Relaxed structures from a DFT study of the etch step (*Si)2(*SiH)Si(OH) + HF(g) → (*Si)2(*SiH)SiF + H2O(g) (HF replacing OH) on Si(100)-(2×1), with one OH and one H on each dimer, and every OH on the same side of the row

They can include metastable forms and reference structures, such as a clean host or a free molecule. Learned potentials proposed many of the starting structures, and made any amorphous part.

A slab (FH25O4Si56), relaxed in r2SCAN+rVV10 with the first 32 atoms held:
86
Lattice="10.8715 0 0 0 10.8715 0 0 0 25" pbc="T T F"
H 0.806 0.806 6.005
H 6.239 0.804 6
H 1.912 1.912 6.005
H 7.35 1.914 6
H 3.524 3.524 6.005
H 8.957 3.522 6
H 4.63 4.63 6.005
H 10.068 4.632 6
H 0.804 6.239 6
H 6.242 6.242 6.005
H 7.348 7.348 6.005
H 1.914 7.35 6
H 3.522 8.957 6
H 8.959 8.959 6.005
H 4.632 10.068 6
H 10.066 10.066 6.005
Si 0 0 6.928
Si 5.436 0 6.928
Si 2.718 2.718 6.928
Si 8.154 2.718 6.928
Si 0 5.436 6.928
Si 5.436 5.436 6.928
Si 2.718 8.154 6.928
Si 8.154 8.154 6.928
Si 4.077 1.359 8.287
Si 9.513 1.359 8.287
Si 1.359 4.077 8.287
Si 6.795 4.077 8.287
Si 4.077 6.795 8.287
Si 9.513 6.795 8.287
Si 1.359 9.513 8.287
Si 6.795 9.513 8.287
Si 8.13 0.021 9.645
Si 5.455 2.69 9.642
Si 10.849 2.742 9.644
Si 8.181 5.416 9.642
Si 2.694 5.458 9.643
Si 0.016 8.13 9.644
Si 5.414 8.178 9.644
Si 2.741 10.855 9.643
Si 1.361 1.363 10.924
Si 4.069 4.067 10.918
Si 6.805 6.802 10.917
Si 9.504 9.506 10.926
Si 6.791 1.356 11.082
Si 9.516 4.08 11.081
Si 1.353 6.792 11.078
Si 4.081 9.522 11.078
Si 5.465 5.408 12.208
Si 0.017 10.851 12.227
Si 2.715 2.718 12.26
Si 8.152 8.151 12.267
Si 8.16 2.711 12.468
Si 0.002 5.435 12.49
Si 2.715 8.161 12.458
Si 5.439 10.87 12.494
Si 4.166 6.718 13.645
Si 9.596 1.274 13.687
Si 4.003 1.426 13.741
Si 6.738 4.139 13.723
Si 9.45 6.863 13.745
Si 1.296 9.577 13.732
Si 1.415 4.001 13.76
Si 6.859 9.442 13.768
Si 4.942 3.223 14.94
Si 3.254 4.951 14.89
Si 7.656 5.93 14.946
Si 5.913 7.61 14.935
Si 2.208 0.501 14.954
Si 0.472 2.194 14.972
Si 10.374 8.66 14.951
Si 8.669 10.385 14.954
H 2.58 0.122 16.35
H 5.295 2.887 16.352
O 2.819 5.488 16.442
H 8.001 5.559 16.351
H 10.749 8.299 16.351
O 10.806 2.52 16.498
O 5.262 7.882 16.452
O 8.206 10.838 16.484
H 0.062 3.432 16.812
H 3.362 6.205 16.794
H 8.759 0.637 16.901
H 1.356 5.341 16.862
F 0.418 5.155 17.018
H 5.801 8.376 17.077

A slab (FH25O4Si56), relaxed in r2SCAN+rVV10 with the first 32 atoms held:
86
Lattice="10.8715 0 0 0 10.8715 0 0 0 25" pbc="T T F"
H 0.806 0.806 6.005
H 6.239 0.804 6
H 1.912 1.912 6.005
H 7.35 1.914 6
H 3.524 3.524 6.005
H 8.957 3.522 6
H 4.63 4.63 6.005
H 10.068 4.632 6
H 0.804 6.239 6
H 6.242 6.242 6.005
H 7.348 7.348 6.005
H 1.914 7.35 6
H 3.522 8.957 6
H 8.959 8.959 6.005
H 4.632 10.068 6
H 10.066 10.066 6.005
Si 0 0 6.928
Si 5.436 0 6.928
Si 2.718 2.718 6.928
Si 8.154 2.718 6.928
Si 0 5.436 6.928
Si 5.436 5.436 6.928
Si 2.718 8.154 6.928
Si 8.154 8.154 6.928
Si 4.077 1.359 8.287
Si 9.513 1.359 8.287
Si 1.359 4.077 8.287
Si 6.795 4.077 8.287
Si 4.077 6.795 8.287
Si 9.513 6.795 8.287
Si 1.359 9.513 8.287
Si 6.795 9.513 8.287
Si 8.13 0.022 9.643
Si 5.454 2.696 9.645
Si 10.848 2.742 9.642
Si 8.172 5.421 9.645
Si 2.695 5.457 9.643
Si 0.021 8.129 9.642
Si 5.414 8.176 9.645
Si 2.747 10.848 9.641
Si 1.364 1.359 10.911
Si 4.074 4.078 10.926
Si 6.795 6.803 10.931
Si 9.507 9.505 10.917
Si 6.791 1.356 11.079
Si 9.51 4.082 11.075
Si 1.36 6.793 11.078
Si 4.082 9.513 11.084
Si 2.72 2.708 12.244
Si 5.445 5.427 12.245
Si 0.021 10.85 12.214
Si 8.154 8.16 12.26
Si 8.153 2.719 12.466
Si 10.868 5.438 12.476
Si 2.726 8.145 12.474
Si 5.446 10.865 12.489
Si 9.59 1.27 13.669
Si 4.01 1.423 13.729
Si 1.408 3.991 13.729
Si 6.736 4.146 13.735
Si 4.167 6.731 13.727
Si 9.442 6.863 13.733
Si 1.295 9.572 13.718
Si 6.87 9.447 13.765
Si 2.22 0.491 14.934
Si 0.481 2.171 14.929
Si 4.945 3.209 14.945
Si 3.236 4.905 14.894
Si 10.37 8.662 14.937
Si 7.657 5.935 14.956
Si 5.951 7.656 14.994
Si 8.672 10.398 14.961
H 2.572 0.13 16.34
H 8.041 5.553 16.347
H 10.763 8.286 16.332
H 5.278 2.865 16.359
O 8.264 0.034 16.481
O 10.751 2.471 16.459
O 2.848 5.262 16.522
O 5.55 8.142 16.51
H 2.144 5.908 16.643
H 8.823 0.729 16.844
H 0.502 2.789 17.119
H 5.356 7.426 17.139
H 4.076 5.603 17.412
F 4.888 5.861 17.864

A slab (FH25O4Si56), relaxed in r2SCAN+rVV10 with the first 32 atoms held:
86
Lattice="10.8715 0 0 0 10.8715 0 0 0 25" pbc="T T F"
H 0.806 0.806 6.005
H 6.239 0.804 6
H 1.912 1.912 6.005
H 7.35 1.914 6
H 3.524 3.524 6.005
H 8.957 3.522 6
H 4.63 4.63 6.005
H 10.068 4.632 6
H 0.804 6.239 6
H 6.242 6.242 6.005
H 7.348 7.348 6.005
H 1.914 7.35 6
H 3.522 8.957 6
H 8.959 8.959 6.005
H 4.632 10.068 6
H 10.066 10.066 6.005
Si 0 0 6.928
Si 5.436 0 6.928
Si 2.718 2.718 6.928
Si 8.154 2.718 6.928
Si 0 5.436 6.928
Si 5.436 5.436 6.928
Si 2.718 8.154 6.928
Si 8.154 8.154 6.928
Si 4.077 1.359 8.287
Si 9.513 1.359 8.287
Si 1.359 4.077 8.287
Si 6.795 4.077 8.287
Si 4.077 6.795 8.287
Si 9.513 6.795 8.287
Si 1.359 9.513 8.287
Si 6.795 9.513 8.287
Si 8.132 0.022 9.643
Si 5.455 2.699 9.644
Si 10.85 2.74 9.644
Si 8.177 5.413 9.64
Si 2.696 5.459 9.645
Si 0.024 8.131 9.643
Si 5.41 8.177 9.643
Si 2.737 10.851 9.644
Si 1.354 1.357 10.927
Si 4.075 4.081 10.928
Si 6.795 6.794 10.914
Si 9.517 9.514 10.92
Si 6.793 1.359 11.075
Si 9.517 4.08 11.078
Si 1.365 6.798 11.082
Si 4.066 9.508 11.079
Si 2.723 2.71 12.247
Si 5.446 5.436 12.243
Si 8.166 8.14 12.228
Si 0.014 10.853 12.251
Si 8.161 2.714 12.467
Si 0.007 5.439 12.478
Si 2.717 8.151 12.495
Si 5.432 10.865 12.464
Si 9.578 1.279 13.715
Si 4.003 1.406 13.727
Si 1.42 3.997 13.734
Si 6.743 4.144 13.716
Si 4.162 6.73 13.737
Si 9.45 6.866 13.726
Si 6.859 9.428 13.692
Si 1.286 9.567 13.757
Si 0.489 2.194 14.95
Si 4.96 3.193 14.921
Si 3.256 4.894 14.904
Si 7.663 5.933 14.933
Si 8.625 10.36 14.924
Si 2.214 0.492 14.956
Si 5.96 7.651 14.958
Si 10.344 8.665 14.954
H 5.301 2.862 16.341
H 8.031 5.562 16.333
F 2.36 7.848 16.254
H 2.588 0.148 16.36
H 2.479 6.922 16.438
H 10.633 8.314 16.372
O 8.054 10.733 16.447
O 10.808 2.568 16.478
O 2.813 5.319 16.498
O 5.548 8.063 16.511
H 6.045 8.792 16.895
H 8.62 0.429 16.98
H 0.5 3.141 17.005
H 3.534 5.258 17.134

A slab (FH25O4Si56), relaxed in r2SCAN+rVV10 with the first 32 atoms held:
86
Lattice="10.8715 0 0 0 10.8715 0 0 0 25" pbc="T T F"
H 0.806 0.806 6.005
H 6.239 0.804 6
H 1.912 1.912 6.005
H 7.35 1.914 6
H 3.524 3.524 6.005
H 8.957 3.522 6
H 4.63 4.63 6.005
H 10.068 4.632 6
H 0.804 6.239 6
H 6.242 6.242 6.005
H 7.348 7.348 6.005
H 1.914 7.35 6
H 3.522 8.957 6
H 8.959 8.959 6.005
H 4.632 10.068 6
H 10.066 10.066 6.005
Si 0 0 6.928
Si 5.436 0 6.928
Si 2.718 2.718 6.928
Si 8.154 2.718 6.928
Si 0 5.436 6.928
Si 5.436 5.436 6.928
Si 2.718 8.154 6.928
Si 8.154 8.154 6.928
Si 4.077 1.359 8.287
Si 9.513 1.359 8.287
Si 1.359 4.077 8.287
Si 6.795 4.077 8.287
Si 4.077 6.795 8.287
Si 9.513 6.795 8.287
Si 1.359 9.513 8.287
Si 6.795 9.513 8.287
Si 8.13 0.021 9.644
Si 5.454 2.691 9.643
Si 10.85 2.742 9.644
Si 8.181 5.417 9.642
Si 2.694 5.458 9.643
Si 0.016 8.129 9.643
Si 5.414 8.178 9.643
Si 2.742 10.856 9.643
Si 1.363 1.366 10.925
Si 4.066 4.066 10.921
Si 6.804 6.803 10.917
Si 9.503 9.506 10.924
Si 6.791 1.355 11.081
Si 9.518 4.082 11.08
Si 1.353 6.791 11.078
Si 4.082 9.521 11.077
Si 5.466 5.406 12.207
Si 0.02 10.848 12.221
Si 2.711 2.721 12.269
Si 8.148 8.156 12.267
Si 8.161 2.712 12.463
Si 0.005 5.433 12.493
Si 2.715 8.159 12.456
Si 5.44 10.869 12.494
Si 4.166 6.716 13.643
Si 9.595 1.269 13.674
Si 4.006 1.425 13.739
Si 6.74 4.137 13.722
Si 9.447 6.866 13.737
Si 1.299 9.576 13.729
Si 1.411 4.001 13.779
Si 6.858 9.445 13.776
Si 4.944 3.221 14.937
Si 3.26 4.952 14.894
Si 7.655 5.931 14.941
Si 5.91 7.609 14.935
Si 10.374 8.662 14.945
Si 2.214 0.499 14.951
Si 0.462 2.176 14.971
Si 8.673 10.391 14.956
H 2.582 0.119 16.348
H 5.297 2.886 16.349
H 8.003 5.563 16.346
H 10.748 8.295 16.344
O 10.715 2.461 16.474
O 2.867 5.494 16.454
O 5.254 7.864 16.454
O 8.236 10.865 16.485
H 3.444 6.184 16.806
H 8.797 0.674 16.875
H 0.414 2.967 17.082
H 5.782 8.366 17.082
H 2.109 4.575 17.402
F 1.615 3.916 17.912

A slab (FH23O3Si56), relaxed in r2SCAN+rVV10 with the first 32 atoms held:
83
Lattice="10.8715 0 0 0 10.8715 0 0 0 25" pbc="T T F"
H 0.806 0.806 6.005
H 6.239 0.804 6
H 1.912 1.912 6.005
H 7.35 1.914 6
H 3.524 3.524 6.005
H 8.957 3.522 6
H 4.63 4.63 6.005
H 10.068 4.632 6
H 0.804 6.239 6
H 6.242 6.242 6.005
H 7.348 7.348 6.005
H 1.914 7.35 6
H 3.522 8.957 6
H 8.959 8.959 6.005
H 4.632 10.068 6
H 10.066 10.066 6.005
Si 0 0 6.928
Si 5.436 0 6.928
Si 2.718 2.718 6.928
Si 8.154 2.718 6.928
Si 0 5.436 6.928
Si 5.436 5.436 6.928
Si 2.718 8.154 6.928
Si 8.154 8.154 6.928
Si 4.077 1.359 8.287
Si 9.513 1.359 8.287
Si 1.359 4.077 8.287
Si 6.795 4.077 8.287
Si 4.077 6.795 8.287
Si 9.513 6.795 8.287
Si 1.359 9.513 8.287
Si 6.795 9.513 8.287
Si 8.131 0.023 9.642
Si 5.455 2.701 9.645
Si 10.849 2.741 9.643
Si 8.172 5.414 9.643
Si 2.696 5.458 9.645
Si 0.026 8.131 9.641
Si 5.412 8.176 9.643
Si 2.74 10.848 9.643
Si 1.357 1.357 10.919
Si 4.076 4.082 10.93
Si 6.788 6.792 10.924
Si 9.515 9.511 10.914
Si 6.794 1.363 11.076
Si 9.512 4.078 11.077
Si 1.363 6.795 11.082
Si 4.075 9.51 11.08
Si 2.726 2.703 12.24
Si 8.17 8.138 12.228
Si 0.007 10.859 12.238
Si 5.437 5.435 12.26
Si 8.156 2.718 12.476
Si 0.003 5.434 12.474
Si 2.723 8.149 12.486
Si 5.44 10.868 12.469
Si 9.581 1.279 13.715
Si 4.013 1.417 13.727
Si 1.422 3.992 13.715
Si 6.735 4.147 13.735
Si 9.448 6.86 13.728
Si 6.873 9.43 13.693
Si 1.293 9.578 13.729
Si 4.152 6.734 13.759
Si 2.219 0.499 14.941
Si 0.493 2.198 14.942
Si 4.949 3.203 14.942
Si 3.231 4.898 14.919
Si 7.657 5.942 14.949
Si 10.369 8.657 14.939
Si 8.643 10.359 14.933
Si 5.954 7.668 14.964
H 2.582 0.134 16.343
H 5.297 2.847 16.35
H 8.035 5.57 16.345
H 10.731 8.291 16.342
F 2.777 5.238 16.436
O 10.809 2.563 16.47
O 5.498 8.136 16.486
O 8.087 10.733 16.458
H 6.066 8.788 16.909
H 8.619 0.484 16.964
H 0.503 3.116 17.017

A slab (FH23O3Si56), relaxed in r2SCAN+rVV10 with the first 32 atoms held:
83
Lattice="10.8715 0 0 0 10.8715 0 0 0 25" pbc="T T F"
H 0.806 0.806 6.006
H 6.239 0.804 6
H 1.912 1.912 6.006
H 7.35 1.914 6
H 3.524 3.524 6.006
H 8.957 3.522 6
H 4.63 4.63 6.006
H 10.068 4.632 6
H 0.804 6.239 6
H 6.242 6.242 6.006
H 7.348 7.348 6.006
H 1.914 7.35 6
H 3.522 8.957 6
H 8.959 8.959 6.006
H 4.632 10.068 6
H 10.066 10.066 6.006
Si 0 0 6.928
Si 5.436 0 6.928
Si 2.718 2.718 6.928
Si 8.154 2.718 6.928
Si 0 5.436 6.928
Si 5.436 5.436 6.928
Si 2.718 8.154 6.928
Si 8.154 8.154 6.928
Si 4.077 1.359 8.287
Si 9.513 1.359 8.287
Si 1.359 4.077 8.287
Si 6.795 4.077 8.287
Si 4.077 6.795 8.287
Si 9.513 6.795 8.287
Si 1.359 9.513 8.287
Si 6.795 9.513 8.287
Si 8.131 0.024 9.643
Si 5.455 2.701 9.645
Si 10.849 2.741 9.643
Si 8.173 5.414 9.643
Si 2.696 5.459 9.645
Si 0.026 8.131 9.642
Si 5.413 8.176 9.644
Si 2.739 10.849 9.643
Si 1.356 1.357 10.921
Si 4.076 4.082 10.931
Si 6.789 6.791 10.923
Si 9.516 9.512 10.914
Si 6.795 1.364 11.076
Si 9.512 4.078 11.078
Si 1.363 6.795 11.082
Si 4.075 9.51 11.079
Si 2.726 2.704 12.241
Si 8.171 8.137 12.226
Si 0.006 10.86 12.24
Si 5.437 5.436 12.26
Si 8.157 2.719 12.477
Si 0.003 5.434 12.475
Si 2.723 8.149 12.487
Si 5.44 10.869 12.467
Si 9.58 1.279 13.719
Si 4.014 1.417 13.727
Si 1.422 3.992 13.717
Si 6.736 4.148 13.736
Si 9.449 6.859 13.728
Si 6.874 9.43 13.688
Si 1.293 9.578 13.73
Si 4.153 6.735 13.76
Si 2.22 0.498 14.942
Si 0.494 2.198 14.945
Si 4.95 3.203 14.941
Si 3.233 4.898 14.92
Si 7.656 5.944 14.949
Si 10.368 8.657 14.939
Si 8.641 10.355 14.932
Si 5.955 7.672 14.963
H 2.584 0.135 16.344
H 5.297 2.845 16.349
H 8.034 5.575 16.346
H 10.728 8.292 16.342
F 2.782 5.238 16.437
O 10.815 2.562 16.473
O 5.507 8.148 16.485
O 8.073 10.715 16.456
H 6.061 8.823 16.891
H 8.622 0.427 16.99
H 0.513 3.111 17.02

A slab (FH23O3Si56), relaxed in r2SCAN+rVV10 with the first 32 atoms held:
83
Lattice="10.8715 0 0 0 10.8715 0 0 0 25" pbc="T T F"
H 0.806 0.806 6.005
H 6.239 0.804 6
H 1.912 1.912 6.005
H 7.35 1.914 6
H 3.524 3.524 6.005
H 8.957 3.522 6
H 4.63 4.63 6.005
H 10.068 4.632 6
H 0.804 6.239 6
H 6.242 6.242 6.005
H 7.348 7.348 6.005
H 1.914 7.35 6
H 3.522 8.957 6
H 8.959 8.959 6.005
H 4.632 10.068 6
H 10.066 10.066 6.005
Si 0 0 6.928
Si 5.436 0 6.928
Si 2.718 2.718 6.928
Si 8.154 2.718 6.928
Si 0 5.436 6.928
Si 5.436 5.436 6.928
Si 2.718 8.154 6.928
Si 8.154 8.154 6.928
Si 4.077 1.359 8.287
Si 9.513 1.359 8.287
Si 1.359 4.077 8.287
Si 6.795 4.077 8.287
Si 4.077 6.795 8.287
Si 9.513 6.795 8.287
Si 1.359 9.513 8.287
Si 6.795 9.513 8.287
Si 8.131 0.023 9.642
Si 5.455 2.701 9.645
Si 10.848 2.741 9.643
Si 8.172 5.414 9.643
Si 2.696 5.458 9.645
Si 0.026 8.13 9.641
Si 5.412 8.176 9.643
Si 2.739 10.848 9.643
Si 1.356 1.357 10.92
Si 4.075 4.082 10.931
Si 6.788 6.791 10.924
Si 9.515 9.511 10.914
Si 6.794 1.364 11.076
Si 9.512 4.079 11.077
Si 1.363 6.795 11.082
Si 4.075 9.51 11.079
Si 2.725 2.704 12.24
Si 8.171 8.137 12.227
Si 0.008 10.858 12.238
Si 5.437 5.435 12.261
Si 8.156 2.719 12.476
Si 0.003 5.434 12.475
Si 2.724 8.148 12.488
Si 5.44 10.869 12.466
Si 9.581 1.279 13.714
Si 4.013 1.416 13.726
Si 1.422 3.993 13.717
Si 6.736 4.148 13.737
Si 9.448 6.859 13.728
Si 6.874 9.43 13.689
Si 1.293 9.577 13.731
Si 4.154 6.735 13.762
Si 2.22 0.498 14.941
Si 0.493 2.197 14.942
Si 4.949 3.201 14.941
Si 3.233 4.898 14.921
Si 10.367 8.657 14.939
Si 8.642 10.358 14.93
Si 7.657 5.944 14.95
Si 5.957 7.673 14.964
H 2.583 0.137 16.344
H 5.296 2.841 16.349
H 8.034 5.576 16.348
H 10.725 8.292 16.343
F 2.781 5.236 16.439
O 10.808 2.558 16.47
O 5.511 8.149 16.487
O 8.081 10.726 16.456
H 6.055 8.835 16.887
H 8.612 0.473 16.967
H 0.507 3.102 17.022
